Relaxed structures from a DFT study of P on N's site at the threading screw (c-type) dislocation in GaN (P63mc)

They can include metastable forms and reference structures, such as a clean host or a free molecule. Learned potentials proposed many of the starting structures, and made any amorphous part.

The defect in the dipole's cell (Ga336N335P, charge +1, net moment 1 μB), relaxed in r2SCAN:
672
Lattice="17.5781 -19.2567 2.5678 20.6375 19.2567 -2.5087 0 0 10.3674" pbc="T T T"
N 15.394 13.276 -1.381
N 16.971 10.526 -1.336
N 23.311 10.568 -1.305
N 24.896 13.331 -1.292
N 20.139 10.553 -1.242
N 18.548 13.312 -1.18
N 21.722 13.326 -1.157
N 23.294 16.094 -0.987
Ga 13.749 8.685 -0.916
Ga 26.518 8.737 -0.89
N 20.118 16.083 -0.936
Ga 15.352 11.43 -0.793
Ga 15.342 5.943 -0.662
Ga 24.906 6.006 -0.685
Ga 16.942 8.694 -0.683
Ga 23.323 8.736 -0.671
Ga 24.924 11.481 -0.733
Ga 20.132 8.717 -0.599
Ga 18.537 11.455 -0.614
Ga 21.73 11.473 -0.596
Ga 16.939 14.199 -0.558
Ga 18.537 5.96 -0.514
Ga 21.725 5.981 -0.519
Ga 20.13 14.21 -0.452
Ga 23.323 14.223 -0.507
Ga 23.309 3.246 -0.358
Ga 16.947 3.21 -0.333
Ga 20.134 3.225 -0.287
N 4.25 3.241 -0.249
Ga 18.526 16.951 -0.222
Ga 21.71 16.964 -0.217
Ga 12.196 0.459 0.016
Ga 15.38 0.465 -0.015
Ga 18.559 0.469 -0.005
Ga 21.723 0.482 -0.002
N 32.804 3.207 0.035
N 7.496 3.229 0.057
N 9.264 0.387 0.232
Ga 2.637 2.288 0.236
Ga 23.37 -2.27 0.368
Ga 5.83 2.286 0.353
Ga 34.466 2.265 0.407
N 28.204 -3.269 0.478
Ga 13.823 -2.284 0.476
N 9.053 5.947 0.499
N 31.228 5.962 0.484
Ga 26.552 -2.272 0.607
Ga 31.253 2.24 0.701
N 29.566 3.194 0.673
N 10.619 8.7 0.694
N 29.657 8.733 0.736
Ga 24.969 -5.034 0.774
N 8.947 -3.145 0.773
N 10.739 3.211 0.804
N 7.429 -5.923 0.917
Ga 12.242 -5.021 0.905
Ga 10.633 -2.243 0.934
Ga 9.051 2.382 0.87
Ga 7.394 5.029 0.871
Ga 32.875 5.026 0.864
N 28.06 5.971 0.929
N 12.22 5.941 0.968
N 13.791 8.693 1.039
Ga 10.65 -7.766 1.14
Ga 26.555 -7.812 1.078
Ga 8.985 7.773 1.148
N 26.483 8.737 1.065
Ga 28.12 -5.077 1.191
N 31.407 -3.233 1.169
N 15.39 11.436 1.16
N 24.898 11.5 1.222
N 5.814 -3.163 1.315
N 26.432 3.236 1.319
Ga 29.709 5.034 1.319
N 15.369 5.918 1.295
N 24.881 5.982 1.269
N 16.962 8.685 1.271
N 23.304 8.733 1.283
N 18.55 11.464 1.339
Ga 29.737 -7.817 1.449
Ga 9.063 -4.982 1.361
N 13.797 3.134 1.433
Ga 10.582 5.019 1.388
N 18.546 5.934 1.441
N 21.719 5.955 1.435
N 20.133 8.71 1.354
N 21.721 11.485 1.357
N 16.974 14.222 1.396
N 23.308 14.254 1.448
Ga 7.478 -7.766 1.496
N 34.518 -3.172 1.543
Ga 29.707 -2.462 1.515
Ga 12.162 7.78 1.535
Ga 28.114 7.815 1.544
N 20.136 14.237 1.502
N 16.966 3.165 1.623
N 23.306 3.197 1.597
Ga 31.344 -5.095 1.701
N 7.163 -0.371 1.661
P 29.496 -0.171 1.688
N 27.935 0.483 1.651
N 20.141 3.182 1.668
Ga 13.756 10.527 1.65
Ga 26.522 10.573 1.714
N 18.547 16.993 1.731
N 21.713 17.002 1.738
Ga 5.877 -5.029 1.784
N 4.168 -0.391 1.808
Ga 28.048 2.4 1.836
Ga 26.503 5.103 1.811
Ga 15.345 7.777 1.838
Ga 24.92 7.832 1.844
Ga 7.398 -2.252 1.887
N 1.032 -0.411 1.862
N 32.912 -0.374 1.907
N 36.09 -0.416 1.939
N 15.408 0.393 1.941
N 24.905 0.428 1.923
Ga 13.749 5.023 1.864
Ga 16.952 10.52 1.896
Ga 23.33 10.569 1.926
Ga 15.373 13.244 1.855
Ga 24.93 13.322 1.937
N 12.248 0.288 1.971
N 18.576 0.418 1.95
N 21.745 0.429 1.955
Ga 12.226 2.217 2.049
Ga 18.542 7.789 1.995
Ga 21.732 7.811 1.997
Ga 20.139 10.548 1.989
Ga 18.546 13.283 2.049
Ga 16.945 5.039 2.092
Ga 23.322 5.072 2.073
Ga 21.734 13.304 2.073
Ga 4.252 -2.279 2.19
Ga 32.909 -2.302 2.186
N 2.624 2.351 2.192
Ga 20.136 5.053 2.155
Ga 23.326 16.058 2.241
N 15.399 -16.029 2.321
N 18.613 -16.022 2.257
N 17.013 -2.339 2.27
N 20.203 -2.328 2.251
N 23.402 -2.323 2.328
Ga 8.805 0.343 2.308
Ga 15.375 2.285 2.311
Ga 24.9 2.331 2.261
N 5.807 2.38 2.302
Ga 20.133 16.039 2.292
N 13.835 -2.363 2.428
Ga 18.553 2.299 2.388
Ga 21.731 2.313 2.382
N 34.459 2.346 2.369
N 17.003 -13.289 2.508
N 20.214 -13.284 2.512
N 18.612 -5.073 2.478
N 21.811 -5.066 2.525
N 18.609 -10.549 2.606
N 17.011 -7.814 2.627
N 20.213 -7.808 2.612
N 15.417 -5.082 2.579
N 26.63 -2.322 2.579
Ga 2.611 0.463 2.595
Ga 5.721 0.474 2.585
N 13.792 -13.291 2.665
N 23.426 -13.29 2.69
N 15.404 -10.552 2.686
N 21.817 -10.547 2.681
N 23.414 -7.803 2.75
N 25.01 -5.053 2.73
Ga 13.841 -0.461 2.747
Ga 16.996 -0.456 2.692
Ga 20.161 -0.448 2.691
Ga 23.322 -0.433 2.711
Ga 26.446 -0.424 2.736
Ga 34.534 0.446 2.713
Ga 37.677 0.454 2.681
N 31.278 2.468 2.694
Ga 17.023 -16.973 2.813
N 13.812 -7.817 2.794
Ga 31.54 0.618 2.839
N 8.966 2.27 2.826
N 7.423 5.059 2.824
N 32.862 5.108 2.818
N 25.017 -10.553 2.914
N 12.199 -10.539 2.913
N 12.231 -5.092 2.857
N 10.678 -2.422 2.894
N 26.603 -7.799 3.035
Ga 18.609 -3.204 2.969
Ga 21.791 -3.195 3.003
Ga 4.207 3.213 2.977
Ga 15.423 -14.224 3.136
Ga 18.611 -14.22 3.064
Ga 21.795 -14.221 3.148
N 10.609 -7.771 3.097
Ga 15.44 -3.212 3.061
Ga 10.717 -0.536 3.104
N 9.032 7.764 3.105
Ga 17.018 -11.469 3.24
Ga 20.203 -11.466 3.239
Ga 17.025 -5.962 3.199
Ga 20.205 -5.955 3.175
N 28.201 -5.052 3.152
Ga 24.985 -3.174 3.171
Ga 15.431 -8.718 3.341
Ga 18.613 -8.713 3.254
Ga 21.796 -8.71 3.319
Ga 23.386 -5.947 3.303
N 9.01 -4.99 3.321
Ga 7.379 3.178 3.27
Ga 32.923 3.248 3.259
N 10.627 4.968 3.349
N 29.64 5.048 3.277
Ga 13.83 -11.465 3.393
Ga 23.384 -11.47 3.4
N 29.784 -7.803 3.406
Ga 13.852 -5.974 3.381
Ga 12.3 -3.241 3.36
Ga 24.973 -8.716 3.535
N 7.433 -7.752 3.454
N 29.937 -2.464 3.501
N 12.204 7.749 3.493
N 28.068 7.803 3.5
Ga 12.239 -8.702 3.57
Ga 26.552 -5.956 3.607
N 13.79 10.525 3.606
Ga 10.651 -11.461 3.686
Ga 10.655 -5.931 3.724
N 31.416 -5.093 3.652
N 5.844 -4.979 3.742
Ga 28.184 -3.225 3.723
Ga 8.979 5.921 3.724
Ga 31.298 5.963 3.71
N 26.487 10.569 3.669
N 7.429 -2.171 3.846
N 27.979 2.294 3.781
N 13.795 4.983 3.821
N 26.461 5.06 3.765
N 15.376 7.761 3.793
N 24.893 7.813 3.798
N 16.966 10.533 3.849
N 15.378 13.299 3.806
Ga 9.064 -8.689 3.901
Ga 28.148 -8.722 3.869
Ga 29.663 3.234 3.884
N 18.552 7.779 3.947
N 21.723 7.798 3.949
Ga 10.571 8.692 3.921
N 20.138 10.553 3.942
N 23.311 10.568 3.879
N 24.895 13.331 3.892
Ga 29.747 -5.98 4.042
Ga 9.079 -3.164 3.978
N 12.241 2.174 3.994
Ga 10.564 3.134 3.996
N 16.966 5.01 4.046
N 23.303 5.044 4.027
Ga 29.703 8.729 3.964
N 18.545 13.313 4.004
N 21.721 13.326 4.027
Ga 7.479 -5.927 4.145
N 32.982 -2.273 4.136
N 4.255 -2.232 4.145
N 20.138 5.027 4.108
Ga 29.842 -0.695 4.225
N 24.876 2.289 4.212
Ga 12.153 5.926 4.196
Ga 28.108 5.985 4.158
N 20.116 16.084 4.248
N 23.293 16.094 4.197
N 15.381 2.245 4.264
N 18.557 2.263 4.342
N 21.726 2.276 4.336
Ga 13.748 8.691 4.267
Ga 26.519 8.737 4.294
Ga 31.393 -3.322 4.432
Ga 15.345 11.444 4.39
Ga 5.898 -3.174 4.54
N 2.649 0.502 4.547
N 5.85 0.536 4.517
Ga 15.342 5.945 4.522
Ga 24.912 6 4.501
Ga 16.939 8.698 4.5
Ga 23.324 8.735 4.514
Ga 24.924 11.48 4.451
N 16.975 -0.492 4.646
N 20.156 -0.484 4.645
N 37.683 0.493 4.634
Ga 26.495 3.276 4.553
Ga 20.132 8.718 4.585
Ga 18.536 11.456 4.57
Ga 21.729 11.472 4.588
Ga 16.937 14.202 4.626
N 13.775 -0.51 4.703
N 23.317 -0.477 4.664
N 26.427 -0.456 4.687
N 34.516 0.485 4.666
Ga 13.741 3.196 4.655
Ga 18.537 5.962 4.67
Ga 21.726 5.982 4.665
Ga 20.129 14.211 4.732
Ga 23.323 14.223 4.677
N 17.014 -16.917 4.77
Ga 34.532 -3.24 4.765
N 31.364 0.423 4.751
Ga 28.023 0.554 4.845
Ga 23.317 3.249 4.826
N 18.599 -3.228 4.924
Ga 7.508 -0.403 4.9
N 4.251 3.24 4.934
Ga 16.949 3.211 4.851
Ga 20.137 3.225 4.897
N 18.608 -14.173 5.018
N 15.392 -3.233 5.017
N 21.805 -3.223 4.959
Ga 4.263 -0.449 5.042
Ga 18.524 16.953 4.962
Ga 21.709 16.964 4.968
N 15.411 -14.176 5.092
N 21.803 -14.166 5.101
N 20.213 -5.964 5.129
N 25.02 -3.215 5.132
Ga 1.068 -0.462 5.092
Ga 32.956 -0.526 5.141
N 10.463 -0.406 5.085
N 17.009 -11.44 5.193
N 20.211 -11.437 5.192
N 18.611 -8.702 5.207
N 17.006 -5.966 5.153
Ga 36.109 -0.478 5.169
Ga 12.196 0.46 5.199
Ga 15.381 0.465 5.169
Ga 18.562 0.469 5.179
Ga 21.732 0.484 5.184
Ga 24.876 0.523 5.152
N 7.497 3.228 5.241
N 32.837 3.231 5.217
N 13.81 -11.431 5.347
N 15.407 -8.701 5.295
N 21.816 -8.704 5.273
N 13.796 -5.962 5.337
N 23.421 -5.963 5.259
N 12.166 -3.206 5.323
N 23.412 -11.449 5.354
N 9.264 0.387 5.416
Ga 2.639 2.288 5.42
Ga 15.437 -16.052 5.547
Ga 18.612 -16.047 5.486
N 12.199 -8.697 5.527
N 25.017 -8.719 5.491
Ga 17.005 -2.285 5.499
Ga 20.191 -2.28 5.478
Ga 5.831 2.285 5.537
N 10.609 -11.454 5.642
N 26.621 -5.957 5.563
Ga 23.377 -2.265 5.551
Ga 34.479 2.266 5.596
Ga 17.021 -13.297 5.738
Ga 20.199 -13.294 5.741
N 10.59 -5.933 5.683
Ga 18.61 -5.035 5.708
N 28.262 -3.165 5.677
Ga 13.823 -2.284 5.66
N 9.053 5.946 5.683
N 31.236 5.968 5.669
Ga 18.611 -10.542 5.836
N 28.198 -8.731 5.826
Ga 20.205 -7.788 5.842
Ga 15.425 -5.037 5.81
Ga 21.795 -5.031 5.754
Ga 26.562 -2.256 5.787
N 29.594 3.218 5.834
Ga 13.849 -13.281 5.892
Ga 23.379 -13.303 5.916
Ga 15.431 -10.538 5.916
Ga 21.795 -10.543 5.911
N 9.02 -8.695 5.857
Ga 17.02 -7.788 5.858
Ga 31.282 2.3 5.882
N 10.619 8.698 5.877
N 29.657 8.733 5.92
Ga 13.834 -7.787 6.024
Ga 23.389 -7.789 5.979
N 29.792 -5.959 5.996
Ga 24.976 -5.023 5.961
N 8.947 -3.144 5.957
N 10.74 3.21 5.988
Ga 24.979 -10.558 6.141
Ga 12.242 -10.536 6.14
N 7.429 -5.922 6.101
Ga 12.243 -5.021 6.088
Ga 10.633 -2.242 6.118
Ga 9.051 2.382 6.053
Ga 7.394 5.028 6.054
Ga 32.886 5.038 6.055
N 28.067 5.969 6.114
N 12.221 5.94 6.152
N 13.792 8.692 6.222
N 26.485 8.735 6.249
Ga 10.651 -7.765 6.324
Ga 26.566 -7.792 6.261
Ga 8.984 7.772 6.331
N 15.389 11.437 6.342
Ga 28.15 -5.012 6.368
N 31.365 -3.164 6.373
N 24.898 11.498 6.406
Ga 9.063 -4.981 6.544
N 5.813 -3.163 6.499
N 26.493 3.181 6.507
Ga 29.715 5.036 6.504
N 15.37 5.917 6.478
N 24.898 5.962 6.454
N 16.962 8.685 6.454
N 20.136 8.707 6.538
N 23.31 8.725 6.467
N 18.551 11.464 6.523
N 21.723 11.482 6.541
Ga 29.737 -7.801 6.632
N 13.799 3.134 6.616
Ga 10.582 5.019 6.571
N 18.549 5.932 6.624
N 21.726 5.95 6.619
N 16.974 14.223 6.58
N 23.308 14.254 6.632
Ga 7.477 -7.765 6.68
N 34.519 -3.174 6.722
Ga 12.162 7.779 6.719
Ga 28.115 7.812 6.727
N 20.136 14.236 6.685
Ga 29.729 -2.206 6.781
N 7.163 -0.371 6.845
N 16.969 3.164 6.807
N 23.329 3.185 6.783
Ga 13.757 10.525 6.833
Ga 31.324 -5.05 6.881
N 28.25 0.371 6.858
N 20.15 3.179 6.852
Ga 26.522 10.571 6.897
N 18.547 16.991 6.915
N 21.713 17.002 6.922
Ga 5.877 -5.028 6.968
N 1.028 -0.41 7.046
N 4.166 -0.391 6.992
Ga 28.131 2.313 6.996
Ga 13.75 5.022 7.048
Ga 26.524 5.069 6.987
Ga 15.346 7.776 7.022
Ga 24.927 7.82 7.026
Ga 15.372 13.246 7.033
Ga 7.397 -2.252 7.071
N 32.902 -0.39 7.092
N 36.076 -0.414 7.126
N 15.411 0.393 7.125
N 18.584 0.417 7.135
N 21.767 0.425 7.14
N 24.961 0.414 7.11
Ga 16.952 10.521 7.078
Ga 23.332 10.564 7.109
Ga 24.93 13.321 7.12
N 29.519 -0.273 7.246
N 12.249 0.288 7.154
Ga 12.228 2.217 7.233
Ga 18.543 7.788 7.178
Ga 21.735 7.807 7.18
Ga 20.14 10.546 7.172
Ga 18.545 13.283 7.233
Ga 16.947 5.038 7.276
Ga 20.141 5.051 7.338
Ga 23.332 5.064 7.257
Ga 21.735 13.303 7.256
N 18.615 -16.021 7.441
Ga 4.252 -2.279 7.374
N 20.206 -2.328 7.434
Ga 32.913 -2.308 7.372
Ga 24.931 2.317 7.445
N 2.621 2.351 7.376
Ga 23.325 16.057 7.424
N 15.406 -16.026 7.505
N 17.015 -2.338 7.454
N 23.41 -2.327 7.51
Ga 8.805 0.342 7.491
Ga 15.377 2.285 7.495
N 5.806 2.379 7.486
Ga 20.133 16.039 7.475
N 13.835 -2.363 7.611
Ga 18.558 2.298 7.571
Ga 21.743 2.309 7.565
N 34.448 2.338 7.555
N 17.006 -13.287 7.692
N 20.215 -13.284 7.695
N 18.613 -5.072 7.661
N 21.811 -5.066 7.708
N 13.8 -13.283 7.849
N 18.61 -10.548 7.789
N 17.012 -7.812 7.811
N 20.213 -7.808 7.795
N 15.418 -5.081 7.763
N 26.64 -2.361 7.76
Ga 2.607 0.462 7.778
Ga 5.72 0.474 7.768
N 23.426 -13.291 7.873
N 15.407 -10.549 7.87
N 21.816 -10.548 7.865
N 23.413 -7.805 7.933
N 25.008 -5.057 7.916
Ga 13.843 -0.461 7.93
Ga 17 -0.455 7.875
Ga 26.541 -0.451 7.873
Ga 20.173 -0.448 7.874
Ga 23.352 -0.438 7.893
Ga 34.504 0.441 7.905
Ga 31.386 0.538 7.871
Ga 37.668 0.453 7.864
N 31.237 2.423 7.852
Ga 17.027 -16.972 7.998
N 13.813 -7.815 7.977
N 12.231 -5.091 8.04
N 8.965 2.269 8.01
N 7.422 5.058 8.008
N 32.851 5.077 8.01
N 25.016 -10.556 8.096
N 12.202 -10.536 8.097
N 10.678 -2.422 8.078
Ga 18.613 -14.22 8.248
N 26.601 -7.807 8.215
Ga 15.441 -3.211 8.244
Ga 18.611 -3.203 8.153
Ga 21.795 -3.194 8.186
Ga 4.206 3.212 8.161
Ga 15.426 -14.222 8.321
Ga 21.796 -14.221 8.331
N 10.61 -7.77 8.281
N 28.203 -5.075 8.323
Ga 10.717 -0.536 8.287
N 9.03 7.761 8.289
Ga 17.019 -11.468 8.424
Ga 20.203 -11.466 8.423
Ga 18.614 -8.712 8.438
Ga 17.026 -5.961 8.383
Ga 20.205 -5.954 8.359
Ga 24.988 -3.177 8.36
Ga 32.884 3.202 8.441
Ga 15.432 -8.716 8.525
Ga 21.795 -8.71 8.502
Ga 23.384 -5.95 8.487
N 9.009 -4.99 8.505
Ga 12.301 -3.241 8.544
Ga 7.378 3.177 8.453
N 10.626 4.967 8.533
N 29.634 5.035 8.468
Ga 13.833 -11.461 8.578
Ga 23.384 -11.472 8.583
N 7.433 -7.753 8.637
N 29.785 -7.807 8.589
Ga 13.852 -5.973 8.564
Ga 24.971 -8.72 8.717
N 29.908 -2.44 8.743
N 12.204 7.746 8.677
N 28.068 7.802 8.684
Ga 12.24 -8.7 8.754
Ga 26.551 -5.966 8.781
N 31.41 -5.089 8.83
N 13.793 10.517 8.789
Ga 10.653 -11.458 8.869
Ga 10.655 -5.931 8.908
N 5.844 -4.979 8.926
Ga 28.179 -3.258 8.891
N 26.453 5.065 8.941
Ga 8.978 5.918 8.908
Ga 31.293 5.953 8.894
N 26.487 10.569 8.853
N 7.429 -2.171 9.03
N 27.943 2.303 8.957
N 13.795 4.982 9.005
N 15.378 7.758 8.977
N 24.892 7.815 8.979
Ga 9.064 -8.689 9.084
Ga 28.148 -8.725 9.052
Ga 29.643 3.22 9.078
N 18.554 7.776 9.131
N 21.724 7.797 9.133
Ga 10.57 8.685 9.105
Ga 29.703 8.727 9.147
Ga 29.747 -5.985 9.225
Ga 9.08 -3.164 9.162
N 12.24 2.174 9.177
Ga 10.563 3.132 9.18
N 16.965 5.009 9.23
N 23.301 5.041 9.21
Ga 7.478 -5.927 9.329
N 32.987 -2.275 9.319
N 4.255 -2.232 9.329
N 20.137 5.026 9.291
Ga 28.103 5.985 9.341
Ga 29.742 -0.65 9.382
N 15.38 2.244 9.448
N 24.865 2.279 9.397
Ga 12.152 5.924 9.38
N 18.554 2.262 9.525
N 21.72 2.273 9.518
Ga 31.397 -3.317 9.596
Ga 5.898 -3.174 9.724
N 2.648 0.502 9.73
N 5.85 0.536 9.7
Ga 26.464 3.297 9.732
N 16.973 -0.493 9.829
N 20.15 -0.486 9.827
N 23.301 -0.485 9.844
N 26.386 -0.504 9.831
N 31.347 0.413 9.817
N 37.679 0.492 9.817
Ga 13.74 3.195 9.839
N 13.774 -0.511 9.886
N 34.507 0.481 9.857
N 17.009 -16.918 9.955
Ga 34.531 -3.238 9.952
Ga 27.902 0.612 9.992
N 18.596 -3.229 10.108
N 21.8 -3.227 10.142
Ga 7.508 -0.403 10.084
N 18.606 -14.175 10.202
N 15.39 -3.234 10.2
Ga 4.262 -0.449 10.226
N 15.407 -14.181 10.275
N 21.801 -14.168 10.284
N 17.004 -5.968 10.337
N 20.21 -5.966 10.313
N 25.008 -3.226 10.321
Ga 1.065 -0.462 10.274
Ga 32.915 -0.507 10.287
Ga 36.103 -0.479 10.349
N 10.463 -0.407 10.268
Ga 24.861 0.507 10.329
N 17.006 -11.443 10.377
N 20.208 -11.439 10.376
N 18.609 -8.704 10.391
N 23.414 -5.969 10.443
N 23.409 -11.454 10.537
N 13.805 -11.442 10.532
N 15.404 -8.705 10.479
N 21.813 -8.707 10.456
N 13.795 -5.963 10.52
N 12.165 -3.207 10.507
Ga 15.426 -16.057 10.732
Ga 18.608 -16.049 10.67
N 12.198 -8.701 10.711
N 25.009 -8.73 10.673
N 26.6 -5.991 10.74
Ga 17.003 -2.286 10.683
Ga 20.187 -2.281 10.662
N 10.608 -11.462 10.826
Ga 17.017 -13.3 10.921
Ga 20.197 -13.296 10.925
N 10.59 -5.934 10.867
Ga 18.608 -5.037 10.891
Ga 21.792 -5.034 10.938
Ga 18.609 -10.544 11.02
N 9.02 -8.697 11.04
N 28.195 -8.74 11.01
Ga 17.018 -7.791 11.042
Ga 20.202 -7.79 11.026
Ga 15.424 -5.038 10.993
Ga 13.839 -13.296 11.076
Ga 23.377 -13.306 11.1
Ga 15.427 -10.544 11.1
Ga 21.793 -10.546 11.094
Ga 13.833 -7.789 11.208
Ga 23.386 -7.794 11.162
N 29.79 -5.978 11.184
Ga 24.975 -10.565 11.325
Ga 12.24 -10.541 11.324
